Relaxed crystal structures

Ti2TaGa2C2 (R-3m), relaxed in r2SCAN:
{"group": "R-3m", "cell": {"a": 3.109, "c": 34.21}, "sites": [["Ta", "3a", 0, 0, 0], ["Ti", "6c", 0, 0, 0.4032], ["C", "6c", 0, 0, 0.2941], ["Ga", "6c", 0, 0, 0.1347]]}

Hf6Ga2Pb3C3 (P-3m1), relaxed in r2SCAN:
{"group": "P-3m1", "cell": {"a": 3.317, "c": 27.743}, "sites": [["C", "1a", 0, 0, 0], ["Hf", "2d", "1/3", "2/3", 0.0445], ["Ga", "2d", "2/3", "1/3", 0.1246], ["Hf", "2d", "1/3", "2/3", 0.2047], ["C", "2c", 0, 0, 0.2494], ["Hf", "2d", "2/3", "1/3", 0.2931], ["Pb", "2d", "1/3", "2/3", 0.3872], ["Pb", "1b", 0, 0, 0.5]]}

Hf6Ga2Pb3C3 (R-3m), relaxed in r2SCAN:
{"group": "R-3m", "cell": {"a": 3.316, "c": 83.952}, "sites": [["Hf", "6c", 0, 0, 0.0991], ["Hf", "6c", 0, 0, 0.1519], ["Hf", "6c", 0, 0, 0.2635], ["Ga", "6c", 0, 0, 0.2078], ["Pb", "3a", 0, 0, 0], ["Pb", "6c", 0, 0, 0.039], ["C", "3b", 0, 0, 0.5], ["C", "6c", 0, 0, 0.4176]]}

Hf10Ga3Pb2C6 (P-6m2), relaxed in r2SCAN:
{"group": "P-6m2", "cell": {"a": 3.3, "c": 37.11}, "sites": [["Ga", "1a", 0, 0, 0], ["Hf", "2h", "1/3", "2/3", 0.06], ["C", "2i", "2/3", "1/3", 0.0934], ["Hf", "2g", 0, 0, 0.127], ["Ga", "2h", "1/3", "2/3", 0.1867], ["Hf", "2g", 0, 0, 0.2472], ["C", "2i", "2/3", "1/3", 0.2785], ["Hf", "2h", "1/3", "2/3", 0.3159], ["C", "2g", 0, 0, 0.3531], ["Hf", "2i", "2/3", "1/3", 0.3844], ["Pb", "2h", "1/3", "2/3", 0.4548]]}

Hf10Tl2Ga3C6 (P-6m2), relaxed in r2SCAN:
{"group": "P-6m2", "cell": {"a": 3.302, "c": 36.351}, "sites": [["Ga", "1a", 0, 0, 0], ["Hf", "2h", "1/3", "2/3", 0.0613], ["C", "2i", "2/3", "1/3", 0.0954], ["Hf", "2g", 0, 0, 0.1296], ["Ga", "2h", "1/3", "2/3", 0.1906], ["Hf", "2g", 0, 0, 0.2523], ["C", "2i", "2/3", "1/3", 0.2843], ["Hf", "2h", "1/3", "2/3", 0.3222], ["C", "2g", 0, 0, 0.3607], ["Hf", "2i", "2/3", "1/3", 0.3918], ["Tl", "2h", "1/3", "2/3", 0.4606]]}

Hf10Ga3Sn2C6 (P-6m2), relaxed in r2SCAN:
{"group": "P-6m2", "cell": {"a": 3.296, "c": 36.207}, "sites": [["Ga", "1a", 0, 0, 0], ["Hf", "2h", "1/3", "2/3", 0.0615], ["C", "2i", "2/3", "1/3", 0.0958], ["Hf", "2g", 0, 0, 0.1302], ["Ga", "2h", "1/3", "2/3", 0.1915], ["Hf", "2g", 0, 0, 0.2533], ["C", "2i", "2/3", "1/3", 0.2855], ["Hf", "2h", "1/3", "2/3", 0.3239], ["C", "2g", 0, 0, 0.3618], ["Hf", "2i", "2/3", "1/3", 0.3945], ["Sn", "2h", "1/3", "2/3", 0.4599]]}

Hf10Ga3PbSnC6 (P3m1), relaxed in r2SCAN:
{"group": "P3m1", "cell": {"a": 3.299, "c": 36.508}, "sites": [["Ga", "1a", 0, 0, 0], ["Hf", "1b", "1/3", "2/3", 0.0611], ["C", "1c", "2/3", "1/3", 0.095], ["Hf", "1a", 0, 0, 0.1292], ["Ga", "1b", "1/3", "2/3", 0.1898], ["Hf", "1a", 0, 0, 0.251], ["C", "1c", "2/3", "1/3", 0.283], ["Hf", "1b", "1/3", "2/3", 0.3211], ["C", "1a", 0, 0, 0.3586], ["Hf", "1c", "2/3", "1/3", 0.391], ["Sn", "1b", "1/3", "2/3", 0.4567], ["Pb", "1b", "1/3", "2/3", 0.5401], ["Hf", "1c", "2/3", "1/3", 0.6093], ["C", "1a", 0, 0, 0.6411], ["Hf", "1b", "1/3", "2/3", 0.6789], ["C", "1c", "2/3", "1/3", 0.7169], ["Hf", "1a", 0, 0, 0.7488], ["Ga", "1b", "1/3", "2/3", 0.8101], ["Hf", "1a", 0, 0, 0.8709], ["C", "1c", "2/3", "1/3", 0.905], ["Hf", "1b", "1/3", "2/3", 0.9389]]}

Hf10TlGa3C6Bi (P3m1), relaxed in r2SCAN:
{"group": "P3m1", "cell": {"a": 3.3, "c": 37.224}, "sites": [["Ga", "1a", 0, 0, 0], ["Hf", "1b", "1/3", "2/3", 0.0599], ["C", "1c", "2/3", "1/3", 0.0931], ["Hf", "1a", 0, 0, 0.1266], ["Ga", "1b", "1/3", "2/3", 0.1863], ["Hf", "1a", 0, 0, 0.2467], ["C", "1c", "2/3", "1/3", 0.2778], ["Hf", "1b", "1/3", "2/3", 0.3151], ["C", "1a", 0, 0, 0.3523], ["Hf", "1c", "2/3", "1/3", 0.3833], ["Tl", "1b", "1/3", "2/3", 0.452], ["Bi", "1b", "1/3", "2/3", 0.5486], ["Hf", "1c", "2/3", "1/3", 0.617], ["C", "1a", 0, 0, 0.648], ["Hf", "1b", "1/3", "2/3", 0.6853], ["C", "1c", "2/3", "1/3", 0.7224], ["Hf", "1a", 0, 0, 0.7538], ["Ga", "1b", "1/3", "2/3", 0.8138], ["Hf", "1a", 0, 0, 0.8734], ["C", "1c", "2/3", "1/3", 0.9068], ["Hf", "1b", "1/3", "2/3", 0.9402]]}

Ti10Ga3PbSnC6 (P3m1), relaxed in PBEsol:
{"group": "P3m1", "cell": {"a": 3.084, "c": 34.76}, "sites": [["Ga", "1a", 0, 0, 0], ["Ti", "1b", "1/3", "2/3", 0.0626], ["C", "1c", "2/3", "1/3", 0.095], ["Ti", "1a", 0, 0, 0.1274], ["Ga", "1b", "1/3", "2/3", 0.1896], ["Ti", "1a", 0, 0, 0.2523], ["C", "1c", "2/3", "1/3", 0.2826], ["Ti", "1b", "1/3", "2/3", 0.3194], ["C", "1a", 0, 0, 0.3558], ["Ti", "1c", "2/3", "1/3", 0.3864], ["Sn", "1b", "1/3", "2/3", 0.454], ["Pb", "1b", "1/3", "2/3", 0.543], ["Ti", "1c", "2/3", "1/3", 0.6138], ["C", "1a", 0, 0, 0.6439], ["Ti", "1b", "1/3", "2/3", 0.6806], ["C", "1c", "2/3", "1/3", 0.7172], ["Ti", "1a", 0, 0, 0.7475], ["Ga", "1b", "1/3", "2/3", 0.8103], ["Ti", "1a", 0, 0, 0.8726], ["C", "1c", "2/3", "1/3", 0.905], ["Ti", "1b", "1/3", "2/3", 0.9374]]}

Hf10Ga3PbSnC6 (P3m1), relaxed in PBEsol:
{"group": "P3m1", "cell": {"a": 3.273, "c": 36.378}, "sites": [["Ga", "1a", 0, 0, 0], ["Hf", "1b", "1/3", "2/3", 0.0612], ["C", "1c", "2/3", "1/3", 0.0951], ["Hf", "1a", 0, 0, 0.1291], ["Ga", "1b", "1/3", "2/3", 0.1901], ["Hf", "1a", 0, 0, 0.2515], ["C", "1c", "2/3", "1/3", 0.2835], ["Hf", "1b", "1/3", "2/3", 0.3213], ["C", "1a", 0, 0, 0.3588], ["Hf", "1c", "2/3", "1/3", 0.3911], ["Sn", "1b", "1/3", "2/3", 0.4568], ["Pb", "1b", "1/3", "2/3", 0.54], ["Hf", "1c", "2/3", "1/3", 0.6092], ["C", "1a", 0, 0, 0.641], ["Hf", "1b", "1/3", "2/3", 0.6787], ["C", "1c", "2/3", "1/3", 0.7165], ["Hf", "1a", 0, 0, 0.7483], ["Ga", "1b", "1/3", "2/3", 0.8099], ["Hf", "1a", 0, 0, 0.8709], ["C", "1c", "2/3", "1/3", 0.9049], ["Hf", "1b", "1/3", "2/3", 0.9388]]}

Hf10InGa3C6Sb (P3m1), relaxed in PBEsol:
{"group": "P3m1", "cell": {"a": 3.276, "c": 35.992}, "sites": [["Ga", "1a", 0, 0, 0], ["Hf", "1b", "1/3", "2/3", 0.0617], ["C", "1c", "2/3", "1/3", 0.096], ["Hf", "1a", 0, 0, 0.1304], ["Ga", "1b", "1/3", "2/3", 0.1918], ["Hf", "1a", 0, 0, 0.2537], ["C", "1c", "2/3", "1/3", 0.2861], ["Hf", "1b", "1/3", "2/3", 0.3241], ["C", "1a", 0, 0, 0.3621], ["Hf", "1c", "2/3", "1/3", 0.3946], ["Sb", "1b", "1/3", "2/3", 0.459], ["In", "1b", "1/3", "2/3", 0.5395], ["Hf", "1c", "2/3", "1/3", 0.6054], ["C", "1a", 0, 0, 0.6374], ["Hf", "1b", "1/3", "2/3", 0.6758], ["C", "1c", "2/3", "1/3", 0.7137], ["Hf", "1a", 0, 0, 0.746], ["Ga", "1b", "1/3", "2/3", 0.8081], ["Hf", "1a", 0, 0, 0.8696], ["C", "1c", "2/3", "1/3", 0.904], ["Hf", "1b", "1/3", "2/3", 0.9383]]}

Zr10InGa3C6Sb (P3m1), relaxed in PBEsol:
{"group": "P3m1", "cell": {"a": 3.321, "c": 36.403}, "sites": [["Ga", "1a", 0, 0, 0], ["Zr", "1b", "1/3", "2/3", 0.062], ["C", "1c", "2/3", "1/3", 0.0963], ["Zr", "1a", 0, 0, 0.1308], ["Ga", "1b", "1/3", "2/3", 0.1925], ["Zr", "1a", 0, 0, 0.2546], ["C", "1c", "2/3", "1/3", 0.2868], ["Zr", "1b", "1/3", "2/3", 0.3251], ["C", "1a", 0, 0, 0.3634], ["Zr", "1c", "2/3", "1/3", 0.3958], ["Sb", "1b", "1/3", "2/3", 0.4599], ["In", "1b", "1/3", "2/3", 0.5386], ["Zr", "1c", "2/3", "1/3", 0.6042], ["C", "1a", 0, 0, 0.6359], ["Zr", "1b", "1/3", "2/3", 0.6745], ["C", "1c", "2/3", "1/3", 0.7128], ["Zr", "1a", 0, 0, 0.7449], ["Ga", "1b", "1/3", "2/3", 0.8074], ["Zr", "1a", 0, 0, 0.8692], ["C", "1c", "2/3", "1/3", 0.9037], ["Zr", "1b", "1/3", "2/3", 0.938]]}

Hf9ZrInGa3C6Sb (P3m1), relaxed in PBEsol:
{"group": "P3m1", "cell": {"a": 3.279, "c": 36.023}, "sites": [["Ga", "1a", 0, 0, 0], ["Hf", "1b", "1/3", "2/3", 0.0617], ["C", "1c", "2/3", "1/3", 0.0959], ["Hf", "1a", 0, 0, 0.1303], ["Ga", "1b", "1/3", "2/3", 0.1917], ["Hf", "1a", 0, 0, 0.2535], ["C", "1c", "2/3", "1/3", 0.2857], ["Hf", "1b", "1/3", "2/3", 0.324], ["C", "1a", 0, 0, 0.3613], ["Zr", "1c", "2/3", "1/3", 0.395], ["Sb", "1b", "1/3", "2/3", 0.4603], ["In", "1b", "1/3", "2/3", 0.54], ["Hf", "1c", "2/3", "1/3", 0.6058], ["C", "1a", 0, 0, 0.6376], ["Hf", "1b", "1/3", "2/3", 0.6759], ["C", "1c", "2/3", "1/3", 0.7138], ["Hf", "1a", 0, 0, 0.746], ["Ga", "1b", "1/3", "2/3", 0.8082], ["Hf", "1a", 0, 0, 0.8698], ["C", "1c", "2/3", "1/3", 0.9041], ["Hf", "1b", "1/3", "2/3", 0.9383]]}

Hf9ZrInGa3C6Sb (P3m1), relaxed in r2SCAN:
{"group": "P3m1", "cell": {"a": 3.307, "c": 36.148}, "sites": [["Ga", "1a", 0, 0, 0], ["Hf", "1b", "1/3", "2/3", 0.0616], ["C", "1c", "2/3", "1/3", 0.0958], ["Hf", "1a", 0, 0, 0.1303], ["Ga", "1b", "1/3", "2/3", 0.1915], ["Hf", "1a", 0, 0, 0.2532], ["C", "1c", "2/3", "1/3", 0.2854], ["Hf", "1b", "1/3", "2/3", 0.3238], ["C", "1a", 0, 0, 0.3613], ["Zr", "1c", "2/3", "1/3", 0.3951], ["Sb", "1b", "1/3", "2/3", 0.4602], ["In", "1b", "1/3", "2/3", 0.54], ["Hf", "1c", "2/3", "1/3", 0.6058], ["C", "1a", 0, 0, 0.6376], ["Hf", "1b", "1/3", "2/3", 0.676], ["C", "1c", "2/3", "1/3", 0.7142], ["Hf", "1a", 0, 0, 0.7463], ["Ga", "1b", "1/3", "2/3", 0.8083], ["Hf", "1a", 0, 0, 0.8697], ["C", "1c", "2/3", "1/3", 0.9042], ["Hf", "1b", "1/3", "2/3", 0.9384]]}
